Relaxed structures from a DFT study of an O vacancy near the interface of amorphous Al2O3 on amorphous InGa3Zn2O8

They can include metastable forms and reference structures, such as a clean host or a free molecule. Learned potentials proposed many of the starting structures, and made any amorphous part.

A periodic cell (Al52Ga30In10O157Zn20, charge +1, net moment 1 μB), relaxed in r2SCAN:
269
Lattice="11 0 0 0 11 0 0 0 25.3497" pbc="T T T"
O 7.877 9.361 0.151
O 0.337 9.928 0.235
Ga 8.334 3.894 0.299
Al 6.915 7.883 0.331
Zn 7.247 0.236 0.401
O 5.378 7.05 0.363
In 2.452 3.741 0.502
Zn 3.729 0.608 0.617
Ga 3.435 7.223 0.914
Ga 9.647 9.145 0.91
Ga 5.422 5.047 0.984
O 8.982 5.511 1.065
O 5.744 3.081 1.203
O 3.599 5.342 1.182
O 1.55 7.781 1.194
In 0.056 6.179 1.311
O 3.395 9.986 1.592
O 3.065 2.139 1.686
O 8.96 2.874 1.701
O 0.408 0.943 1.821
Zn 10.867 2.797 1.825
Zn 1.515 9.751 1.889
O 6.258 0.281 2.095
O 9.086 10.514 2.113
O 0.851 4.372 2.287
O 9.844 7.798 2.337
O 7.094 7.942 2.264
Ga 6.068 2.009 2.619
O 6.01 5.479 2.729
Zn 8.337 6.356 2.711
O 3.962 7.699 2.691
Ga 10.342 0.29 3.244
Ga 5.658 7.271 3.303
Ga 3.955 9.715 3.325
In 7.399 9.943 3.255
Zn 8.643 3.655 3.387
Ga 2.904 1.899 3.467
O 0.493 9.771 3.614
O 0.955 6.632 3.724
O 7.305 2.344 3.938
O 4.7 2.477 3.867
Zn 4.843 4.518 3.925
Ga 10.769 8.032 3.942
Ga 1.337 4.713 4.04
O 3.027 0.196 4.059
Zn 2.785 7.066 4.22
O 5.598 9.424 4.154
O 10.037 1.805 4.314
O 8.646 5.295 4.291
O 1.833 2.867 4.556
O 3.153 5.186 4.648
O 8.713 10.573 4.829
O 3.143 8.78 4.969
O 5.45 7.088 5.137
Zn 1.803 10.214 5.138
Ga 8.329 1.417 5.218
Ga 5.521 2.354 5.576
O 5.93 4.17 5.612
O 10.079 7.918 5.606
O 0.54 4.653 5.752
Zn 10.669 2.897 5.894
Ga 4.831 8.729 5.926
O 6.677 1.019 6.088
In 7.795 4.993 6.229
Zn 4.817 5.789 6.385
O 8.73 2.824 6.48
In 2.457 3.809 6.514
Zn 10.787 6.26 6.599
In 9.094 9.457 6.637
O 4.043 2.358 6.704
O 0.692 10.224 6.657
O 4.615 10.361 6.875
O 7.051 9.034 7.1
O 0.945 2.463 7.429
O 9.226 5.678 7.487
O 1.368 6.994 7.47
Ga 6.376 10.732 7.455
O 6.333 5.919 7.641
Zn 1.498 0.611 7.679
O 3.66 5.03 7.72
O 4.284 7.96 7.698
Ga 0.9 8.699 7.772
O 8.723 0.155 8.031
Ga 4.417 1.87 8.427
O 10.138 8.83 8.424
In 8.018 2.209 8.461
Ga 3.883 9.72 8.536
O 6.11 1.163 8.679
Zn 2.942 6.671 8.658
O 3.135 0.639 8.809
In 6.205 7.742 8.76
Ga 5.465 4.764 8.954
O 2.11 9.346 8.961
Ga 0.372 2.711 9.214
O 7.144 3.968 9.188
Zn 8.801 5.118 9.273
O 9.649 3.188 9.51
O 5.54 9.704 9.494
O 0.243 0.814 9.628
O 4.49 3.234 9.652
Ga 9.558 10.902 9.722
O 1.633 3.93 9.798
O 4.873 6.261 9.917
O 7.833 7.219 9.939
Ga 9.546 7.861 9.872
O 10.196 6.223 10.3
Zn 1.906 10.965 10.29
Zn 6.26 0.25 10.546
O 8.193 0.984 10.529
O 2.319 6.898 10.715
Ga 3.084 3.31 10.816
O 9.783 9.446 10.93
In 0.843 5.398 11.16
O 2.997 9.842 11.372
O 2.404 1.734 11.503
In 9.084 2.611 11.614
Zn 7.708 6.319 11.727
Ga 4.261 6.425 11.678
Ga 2.188 8.347 11.937
O 5.278 1.06 12.036
O 10.965 3.531 11.967
O 3.477 4.667 12.024
O 8.209 4.505 12.163
O 5.948 6.98 12.338
Zn 3.609 0.242 12.538
O 10.231 1.134 12.81
Ga 1.016 1.586 12.774
Ga 9.789 9.086 12.761
O 8.411 7.858 12.938
O 3.424 7.49 13.049
O 0.586 8.323 12.973
O 0.666 5.616 13.286
Ga 6.146 1.902 13.38
O 1.881 0.099 13.52
Ga 6.643 8.287 13.481
O 7.989 2.151 13.628
O 5.968 3.716 13.676
Al 0.017 4.053 13.68
Zn 4.108 4.21 13.745
Al 7.794 4.127 13.837
O 6.535 10.083 13.772
O 1.226 2.84 14.088
Al 0.71 7.045 14.241
O 9.671 10.061 14.323
Ga 9.396 0.991 14.553
O 9.516 4.065 14.621
O 7.474 5.646 14.809
Al 3.704 7.533 14.854
O 4.19 5.744 15.042
O 5.506 1.414 15.107
O 5.765 7.671 15.09
O 3.281 9.339 15.108
Al 1.923 10.511 15.15
O 10.302 7.299 15.239
O 2.05 6.808 15.322
Al 6.462 10.899 15.302
O 3.289 3.446 15.474
Al 5.865 5.86 15.648
Al 8.761 6.525 15.731
Al 9.927 9.021 15.743
O 8.065 0.396 15.929
O 10.495 1.916 15.926
Al 1.421 2.511 15.851
Al 2.54 5.117 15.852
O 2.28 0.965 16.07
Al 4.811 2.758 16.149
O 0.832 4.29 16.127
O 8.309 8.27 16.127
O 0.58 9.719 16.108
Al 9.822 3.598 16.41
O 5.832 4.196 16.503
O 5.72 9.871 16.506
Al 6.607 8.297 16.731
Al 4.045 9.441 16.706
O 8.114 2.905 17.034
O 8.993 5.233 16.965
O 4.071 7.717 16.983
O 6.697 6.479 17.212
Al 7.336 4.471 17.408
Al 8.054 1.22 17.513
O 2.672 5.297 17.598
O 4.423 2.003 17.658
O 2.949 10.242 17.725
O 1.595 2.565 17.807
Al 2.77 1.087 17.936
Al 1.129 9.689 17.852
Al 2.868 6.989 18.024
O 10.354 3.515 18.234
Al 1.157 4.378 18.158
O 1.497 8.023 18.265
O 6.632 0.627 18.403
O 10.36 9.169 18.449
O 0.168 5.833 18.491
O 6.908 8.656 18.466
O 9.402 0.815 18.605
Al 10.976 1.846 18.591
O 0.985 0.282 18.665
Al 9.55 5.173 18.959
Al 7.34 6.968 18.977
Al 10.883 7.492 19.05
O 7.53 4.964 19.117
Al 5.279 1.673 19.23
O 9.09 6.973 19.187
Al 6.49 10.133 19.455
Al 9.495 10.263 19.538
O 3.506 6.741 19.645
O 3.542 1.068 19.671
O 1.757 4.302 20.003
O 4.907 9.384 19.951
O 6.24 2.958 20.095
O 0.488 1.961 20.307
O 6.106 6.693 20.287
O 7.982 9.938 20.432
Al 1.045 0.261 20.544
Al 6.278 4.783 20.532
Al 4.694 7.746 20.515
Al 3.024 5.34 20.585
O 2.259 9.906 20.62
O 5.811 0.558 20.719
O 9.9 4.849 20.673
Al 3.934 10.69 20.72
O 0.58 7.362 20.777
O 10.526 10.393 20.938
O 4.5 4.536 21.062
Al 1.345 3.095 21.27
Al 6.791 1.952 21.527
Al 1.806 8.469 21.539
Al 0.233 5.747 21.63
O 8.453 2.605 21.928
O 3.56 7.962 21.896
Al 8.989 4.371 22.149
O 7.271 5.027 22.082
O 2.187 5.807 22.136
Al 7.759 9.814 22.208
O 1.147 0.547 22.326
O 2.789 2.68 22.259
O 0.369 3.972 22.433
O 3.954 0.077 22.486
Al 4.271 3.699 22.721
Al 10.739 10.327 22.744
O 7.415 0.521 22.767
O 5.738 2.639 22.828
O 9.9 6.064 22.826
O 6.188 9.311 22.761
O 9.228 9.11 22.88
Al 2.61 1.061 23.088
Al 3.394 6.706 23.141
O 0.948 8.943 23.062
Al 5.58 10.899 23.177
O 4.773 5.635 23.302
Al 8.707 1.754 23.515
Al 6.531 5.732 23.553
Al 9.263 7.473 23.637
O 10.085 0.635 23.942
O 9.313 3.696 23.997
Al 0.073 3.986 24.148
O 7.592 7.039 24.185
O 4.051 3.284 24.487
O 2.786 7.601 24.492
O 2.213 0.664 24.726
Al 5.769 2.558 24.734
O 5.367 0.68 24.779
Al 1.109 8.365 24.794
O 7.595 2.027 24.905
O 6.656 4.555 24.899
O 0.99 5.192 25.005
O 10.351 7.718 25.018
O 0.569 2.635 25.174
Al 0.507 0.795 25.299

A periodic cell (Al52Ga30In10O157Zn20, charge +2), relaxed in r2SCAN:
269
Lattice="11 0 0 0 11 0 0 0 25.3497" pbc="T T T"
Zn 7.014 0.108 0.205
O 7.837 9.288 0.196
Ga 8.324 3.906 0.268
O 0.325 9.897 0.274
O 5.394 6.99 0.43
Al 6.962 7.765 0.405
In 2.438 3.745 0.491
Zn 3.695 0.59 0.582
Ga 9.627 9.126 0.928
Ga 5.407 5.065 1.007
Ga 3.387 7.193 0.974
O 8.881 5.544 1.087
O 3.573 5.32 1.248
O 1.507 7.744 1.236
O 5.746 3.111 1.25
In 10.988 6.162 1.294
O 3.38 9.992 1.608
O 3.052 2.144 1.666
O 8.946 2.896 1.68
O 0.389 0.945 1.822
Zn 10.852 2.797 1.804
Zn 1.51 9.713 1.905
O 6.221 0.253 2.017
O 9.1 10.464 2.158
O 0.773 4.397 2.321
O 7.097 7.911 2.337
O 9.838 7.765 2.367
Ga 6.061 1.963 2.606
O 3.946 7.706 2.724
O 5.991 5.464 2.77
Zn 8.335 6.339 2.792
Ga 10.354 0.277 3.245
In 7.374 9.955 3.22
Ga 5.637 7.249 3.325
Ga 3.949 9.728 3.34
Ga 2.888 1.901 3.448
Zn 8.586 3.636 3.368
O 0.495 9.762 3.634
O 0.972 6.645 3.823
O 7.304 2.271 3.923
O 4.697 2.445 3.866
Zn 4.82 4.479 3.925
Ga 10.77 8.03 3.959
O 3.003 0.207 4.061
Ga 1.32 4.731 4.055
O 5.593 9.477 4.171
O 8.637 5.237 4.33
Zn 2.795 7.077 4.294
O 10.037 1.75 4.352
O 1.831 2.88 4.542
O 3.157 5.18 4.679
O 8.649 10.541 4.858
O 3.155 8.805 5
Ga 8.319 1.385 5.235
O 5.44 7.115 5.157
Zn 1.8 10.223 5.154
Ga 5.503 2.331 5.582
O 5.925 4.145 5.617
O 10.046 7.912 5.612
O 0.536 4.638 5.776
Zn 10.666 2.884 5.891
Ga 4.851 8.764 5.945
O 6.674 1.036 6.143
In 7.779 4.955 6.264
Zn 4.806 5.787 6.371
O 8.734 2.8 6.491
In 2.45 3.807 6.515
Zn 10.776 6.257 6.6
In 9.049 9.431 6.641
O 4.03 2.361 6.715
O 0.674 10.236 6.657
O 4.608 10.386 6.9
O 7.01 9.03 7.104
O 0.947 2.455 7.435
O 9.217 5.669 7.488
O 1.355 7.011 7.46
Ga 6.366 10.735 7.508
O 6.311 5.929 7.633
Zn 1.488 0.599 7.705
O 3.647 5.041 7.715
O 4.269 7.981 7.726
Ga 0.88 8.711 7.77
O 8.684 0.133 8.046
Ga 4.41 1.882 8.439
O 10.116 8.834 8.419
In 8.013 2.203 8.468
Ga 3.867 9.736 8.553
O 6.101 1.185 8.711
Zn 2.926 6.682 8.654
O 3.13 0.656 8.827
In 6.184 7.741 8.774
Ga 5.453 4.772 8.946
O 2.08 9.386 8.952
O 7.139 3.976 9.137
Ga 0.369 2.723 9.216
Zn 8.799 5.123 9.283
O 9.642 3.188 9.509
O 5.552 9.729 9.486
O 0.232 0.822 9.62
O 4.479 3.255 9.653
Ga 9.552 10.906 9.726
O 1.628 3.944 9.791
O 4.876 6.262 9.924
O 7.826 7.226 9.932
Ga 9.536 7.874 9.88
O 10.194 6.236 10.285
Zn 1.901 10.998 10.312
O 8.199 0.995 10.532
Zn 6.257 0.268 10.567
O 2.306 6.914 10.694
Ga 3.077 3.33 10.823
O 9.784 9.46 10.929
In 0.84 5.418 11.157
O 3.004 9.854 11.357
O 2.397 1.748 11.497
In 9.101 2.614 11.629
Zn 7.717 6.333 11.736
Ga 4.28 6.43 11.688
Ga 2.194 8.357 11.925
O 5.275 1.08 12.038
O 10.976 3.548 11.96
O 3.474 4.683 12.03
O 8.214 4.511 12.139
O 5.962 7.003 12.329
Zn 3.623 0.239 12.546
O 10.25 1.15 12.819
Ga 1.034 1.605 12.797
Ga 9.803 9.113 12.775
O 8.421 7.887 12.917
O 3.438 7.511 13.032
O 0.595 8.348 12.96
O 0.651 5.65 13.27
Ga 6.144 1.93 13.38
O 1.905 0.116 13.524
Ga 6.657 8.311 13.476
O 7.992 2.165 13.615
O 5.966 3.744 13.655
Al 0.031 4.078 13.673
Al 7.805 4.144 13.823
Zn 4.094 4.231 13.765
O 6.538 10.108 13.758
O 1.256 2.881 14.086
Al 0.715 7.072 14.24
O 9.681 10.086 14.338
Ga 9.411 1.014 14.572
O 9.529 4.066 14.604
O 7.489 5.673 14.772
Al 3.715 7.561 14.846
O 4.202 5.773 15.046
O 5.507 1.436 15.101
O 5.77 7.694 15.073
O 3.307 9.365 15.113
O 10.308 7.328 15.235
Al 1.944 10.535 15.161
O 2.066 6.843 15.301
Al 6.468 10.919 15.291
O 3.296 3.488 15.505
Al 5.884 5.873 15.625
Al 8.763 6.552 15.721
Al 9.941 9.044 15.768
O 8.059 0.42 15.94
O 10.52 1.944 15.922
Al 1.466 2.566 15.855
Al 2.566 5.186 15.907
O 2.296 1.001 16.067
O 0.872 4.331 16.15
O 8.306 8.296 16.106
O 0.605 9.736 16.105
Al 4.82 2.78 16.152
Al 9.839 3.618 16.408
O 5.854 4.21 16.479
O 5.738 9.902 16.511
Al 6.599 8.304 16.71
Al 4.064 9.46 16.718
O 9.013 5.245 16.928
O 8.122 2.915 17.028
O 4.12 7.746 17.011
O 6.734 6.482 17.172
Al 7.361 4.489 17.381
Al 8.042 1.242 17.526
O 4.425 2.018 17.655
O 2.707 5.374 17.657
O 2.955 10.268 17.722
O 1.623 2.596 17.827
Al 2.774 1.106 17.926
Al 1.147 9.692 17.853
O 10.364 3.528 18.227
Al 1.19 4.419 18.178
Al 2.985 7.057 18.167
O 1.533 8.033 18.285
O 6.929 8.649 18.438
O 10.363 9.172 18.398
O 6.617 0.653 18.471
O 0.165 5.836 18.501
O 9.405 0.832 18.59
Al 10.987 1.868 18.576
O 0.982 0.298 18.66
Al 7.369 6.964 18.943
Al 9.553 5.173 18.972
Al 10.903 7.497 19.036
O 7.588 4.972 19.082
Al 5.257 1.686 19.226
O 9.112 6.986 19.192
Al 6.511 10.095 19.4
Al 9.486 10.263 19.494
O 3.585 1.051 19.673
O 3.589 6.868 19.796
O 6.216 3.067 19.949
O 4.915 9.481 19.932
O 1.775 4.37 20.047
O 6.123 6.652 20.199
O 0.496 1.979 20.304
O 7.981 9.997 20.385
Al 0.968 0.258 20.543
Al 6.255 4.87 20.463
Al 3.061 5.435 20.619
O 2.16 9.878 20.587
O 9.882 4.79 20.683
Al 3.783 10.61 20.67
O 0.573 7.343 20.766
O 5.924 0.733 20.936
Al 5.028 7.937 20.893
O 10.481 10.364 20.916
O 4.494 4.513 21.079
Al 1.355 3.122 21.262
Al 6.831 2.222 21.355
Al 1.81 8.419 21.538
Al 0.232 5.736 21.608
O 8.446 2.466 22.006
O 3.551 8.075 21.997
O 7.246 4.911 22.059
O 6.243 8.592 22.075
Al 7.651 9.572 22.109
Al 9.015 4.346 22.199
O 2.2 5.861 22.178
O 1.077 0.504 22.323
O 2.766 2.654 22.285
O 3.901 0.077 22.412
O 0.377 3.976 22.44
Al 4.225 3.712 22.71
Al 10.682 10.238 22.718
O 5.699 2.516 22.779
O 9.897 6.064 22.79
O 9.184 9.031 22.835
Al 5.529 0.59 22.87
O 7.324 0.132 23.024
Al 2.536 1.01 23.069
O 0.919 8.896 23.07
Al 3.402 6.77 23.177
O 4.785 5.694 23.272
Al 8.579 1.464 23.517
Al 6.532 5.726 23.516
Al 9.254 7.436 23.63
O 10.046 0.526 23.958
O 9.3 3.813 24.008
Al 0.057 3.971 24.148
O 7.605 6.973 24.22
O 4.076 3.375 24.478
O 2.783 7.6 24.565
O 2.171 0.634 24.714
O 5.259 0.816 24.697
Al 5.77 2.647 24.807
Al 1.091 8.346 24.812
O 7.561 2.006 24.873
O 6.608 4.506 24.86
O 0.973 5.167 25.028
O 10.326 7.698 25.03
O 0.537 2.606 25.162
Al 0.47 0.76 25.297

A periodic cell (Al52Ga30In10O157Zn20, charge +2), relaxed in r2SCAN:
269
Lattice="11 0 0 0 11 0 0 0 25.3497" pbc="T T T"
O 7.827 9.429 0.195
Ga 8.209 3.901 0.33
O 5.303 7.103 0.341
Al 6.851 7.95 0.347
O 0.269 9.918 0.27
Zn 7.13 0.27 0.353
Zn 3.662 0.64 0.611
In 2.354 3.795 0.632
Ga 9.596 9.169 0.95
Ga 5.404 5.16 0.968
Ga 3.358 7.239 0.951
O 8.85 5.497 1.134
O 5.851 3.223 1.223
O 3.571 5.372 1.241
O 1.496 7.773 1.182
In 10.942 6.181 1.302
O 3.337 10.034 1.626
O 3.062 2.163 1.719
O 8.887 2.878 1.74
O 0.377 0.937 1.861
Zn 10.787 2.78 1.855
Zn 1.462 9.74 1.885
O 6.226 0.364 2.098
O 9.062 10.51 2.183
O 0.775 4.379 2.319
O 7.024 8.009 2.272
O 9.782 7.788 2.364
Ga 6.071 2.091 2.625
O 5.974 5.581 2.742
O 3.888 7.741 2.719
Zn 8.221 6.393 2.751
Ga 10.328 0.285 3.286
Ga 5.594 7.369 3.342
In 7.341 10.01 3.263
Zn 8.583 3.734 3.386
Ga 3.889 9.752 3.353
Ga 2.9 1.922 3.499
O 0.465 9.757 3.635
O 0.908 6.641 3.761
O 4.69 2.541 3.867
Zn 4.817 4.588 3.922
O 7.279 2.395 3.986
Ga 10.713 8.031 3.963
O 3.002 0.232 4.123
Ga 1.296 4.732 4.067
O 5.548 9.434 4.145
O 8.599 5.339 4.335
Zn 2.729 7.09 4.256
O 10.036 1.784 4.369
O 1.819 2.892 4.576
O 3.119 5.21 4.665
O 8.65 10.59 4.865
O 3.078 8.809 5
Ga 8.316 1.443 5.241
O 5.378 7.133 5.174
Zn 1.742 10.248 5.159
Ga 5.533 2.413 5.568
O 5.913 4.234 5.618
O 10.022 7.941 5.628
O 0.513 4.656 5.784
Zn 10.659 2.895 5.931
Ga 4.734 8.741 5.968
O 6.652 1.052 6.095
In 7.77 5.01 6.283
Zn 4.781 5.816 6.416
O 8.719 2.838 6.512
In 2.445 3.818 6.527
Zn 10.754 6.279 6.605
O 4.065 2.409 6.714
In 9.092 9.506 6.675
O 0.604 10.25 6.657
O 4.578 10.377 6.885
O 7.059 9.09 7.153
O 0.953 2.456 7.449
O 1.352 7.029 7.418
Ga 6.328 10.761 7.441
O 9.212 5.693 7.521
Zn 1.47 0.577 7.739
O 3.616 5.065 7.739
O 6.298 5.973 7.667
O 4.238 7.99 7.756
Ga 0.86 8.712 7.765
O 8.8 0.198 8.061
Ga 4.431 1.909 8.436
In 8.042 2.205 8.505
O 10.12 8.828 8.459
Ga 3.858 9.76 8.578
O 6.121 1.182 8.683
Zn 2.865 6.674 8.699
O 3.151 0.684 8.818
In 6.182 7.792 8.788
O 2.051 9.461 8.899
Ga 5.459 4.802 8.971
O 7.142 3.989 9.118
Ga 0.389 2.726 9.232
Zn 8.798 5.105 9.301
O 5.518 9.743 9.512
O 9.668 3.204 9.55
O 0.26 0.841 9.658
O 4.492 3.276 9.655
O 1.621 3.961 9.823
Ga 9.587 10.916 9.766
Ga 9.519 7.905 9.929
O 4.863 6.284 9.963
O 7.787 7.34 9.995
Zn 1.931 0.012 10.324
O 10.062 6.228 10.4
O 8.219 1.006 10.544
Zn 6.29 0.263 10.551
O 2.089 6.92 10.597
Ga 3.083 3.347 10.827
O 9.818 9.479 10.985
In 0.75 5.393 11.203
O 3.018 9.802 11.31
O 2.439 1.734 11.468
In 9.165 2.595 11.683
Zn 7.874 6.327 11.748
Ga 4.462 6.353 11.762
Ga 2.191 8.294 11.854
O 5.313 1.054 12.036
O 3.544 4.669 12.048
O 0.03 3.521 12.062
O 8.232 4.473 12.137
O 6.097 6.916 12.414
Zn 3.673 0.186 12.496
O 10.291 1.065 12.82
Ga 1.069 1.559 12.762
O 3.496 7.472 12.933
Ga 9.875 9.142 12.85
O 8.525 7.863 12.985
O 0.647 8.352 12.992
O 0.656 5.663 13.312
Ga 6.176 1.908 13.381
O 1.98 0.074 13.486
Ga 6.756 8.278 13.514
O 8.024 2.115 13.613
O 6.002 3.719 13.653
O 6.577 10.071 13.748
Al 0.174 4.061 13.829
Zn 4.115 4.144 13.783
Al 7.845 4.108 13.822
O 1.388 2.78 14.052
Al 0.721 7.093 14.283
O 9.747 10.058 14.45
Ga 9.455 0.964 14.589
O 9.558 3.986 14.574
Al 3.749 7.513 14.731
O 7.526 5.628 14.804
O 4.22 5.738 15.02
O 5.529 1.421 15.111
O 5.765 7.657 15.077
O 3.372 9.284 15.102
Al 2.037 10.498 15.117
O 2.122 6.842 15.278
Al 6.485 10.9 15.274
O 10.373 7.338 15.367
O 3.329 3.461 15.535
Al 5.897 5.842 15.62
Al 8.797 6.561 15.713
Al 1.558 2.514 15.826
O 8.072 0.391 15.923
O 10.603 1.891 15.938
O 0.85 4.302 15.882
Al 2.55 5.163 15.87
Al 9.989 9.062 15.967
O 2.395 0.949 16.065
O 8.287 8.277 16.072
O 0.745 9.693 16.064
Al 4.843 2.744 16.193
Al 9.917 3.586 16.349
O 5.883 4.18 16.473
O 5.738 9.884 16.47
Al 6.597 8.309 16.681
Al 4.098 9.369 16.719
O 8.199 2.879 16.941
O 9.099 5.216 16.882
O 6.769 6.452 17.175
O 4.2 7.696 17.167
Al 7.436 4.443 17.284
Al 8.034 1.221 17.492
O 2.651 5.314 17.621
O 4.436 2.044 17.727
O 3.039 10.221 17.736
O 1.661 2.582 17.777
Al 1.272 9.676 17.786
Al 2.829 1.066 17.937
O 10.26 9.185 18.078
O 10.45 3.526 18.188
Al 3.005 6.954 18.211
O 1.554 8.002 18.28
O 6.615 0.674 18.434
Al 1.284 4.339 18.366
O 6.903 8.716 18.411
O 9.403 0.792 18.534
Al 10.99 1.805 18.478
O 0.997 0.246 18.593
O 0.265 5.813 18.64
Al 9.59 5.123 18.847
Al 7.348 7.049 18.833
Al 10.83 7.544 18.81
O 9.081 6.936 18.929
O 7.734 4.736 19
Al 5.243 1.68 19.316
Al 9.449 10.209 19.427
Al 6.453 10.143 19.486
O 3.574 0.92 19.687
O 3.615 6.565 19.845
O 1.904 4.194 20.133
O 6.235 6.551 20.128
O 0.479 1.939 20.213
O 4.991 9.262 20.151
O 5.966 3.165 20.254
Al 6.696 4.812 20.425
O 7.958 9.896 20.408
Al 0.957 0.22 20.484
O 10.988 7.896 20.55
O 9.832 4.93 20.621
O 2.1 9.809 20.581
Al 3.768 10.451 20.711
O 5.902 0.662 20.761
Al 2.652 5.556 20.925
Al 4.873 7.573 20.883
O 10.395 10.47 20.859
Al 1.196 3.044 21.317
Al 10.708 6.313 21.325
Al 1.589 8.314 21.516
Al 6.719 2.056 21.602
O 1.409 6.428 21.771
O 8.42 2.623 21.944
O 3.372 8.005 21.885
O 7.412 4.988 22.05
Al 9.167 4.306 22.19
Al 7.712 9.903 22.192
O 1.03 0.478 22.277
O 2.617 2.515 22.323
O 3.885 0 22.442
O 3.533 5.117 22.421
O 0.096 3.749 22.47
O 5.392 6.77 22.641
Al 10.646 10.329 22.691
O 7.376 0.592 22.827
O 9.714 6.197 22.762
O 6.173 9.401 22.804
O 5.563 2.675 22.862
Al 3.954 3.482 22.912
O 9.157 9.191 22.902
Al 2.488 0.869 23.065
O 0.818 8.928 23.07
Al 5.523 10.975 23.139
Al 3.713 6.87 23.176
Al 6.698 5.894 23.401
Al 8.669 1.778 23.542
Al 9.225 7.582 23.686
O 10.041 0.661 23.965
O 9.251 3.744 24.088
Al 0.028 3.922 24.192
O 7.639 7.1 24.308
O 2.786 7.535 24.495
O 3.974 3.33 24.648
O 2.137 0.582 24.726
O 6.48 4.67 24.748
O 5.29 0.753 24.767
Al 5.721 2.656 24.759
Al 1.069 8.335 24.768
O 7.52 2.106 24.907
O 0.903 5.17 25.032
O 10.31 7.715 25.062
O 0.546 2.61 25.246
Al 0.44 0.773 25.322
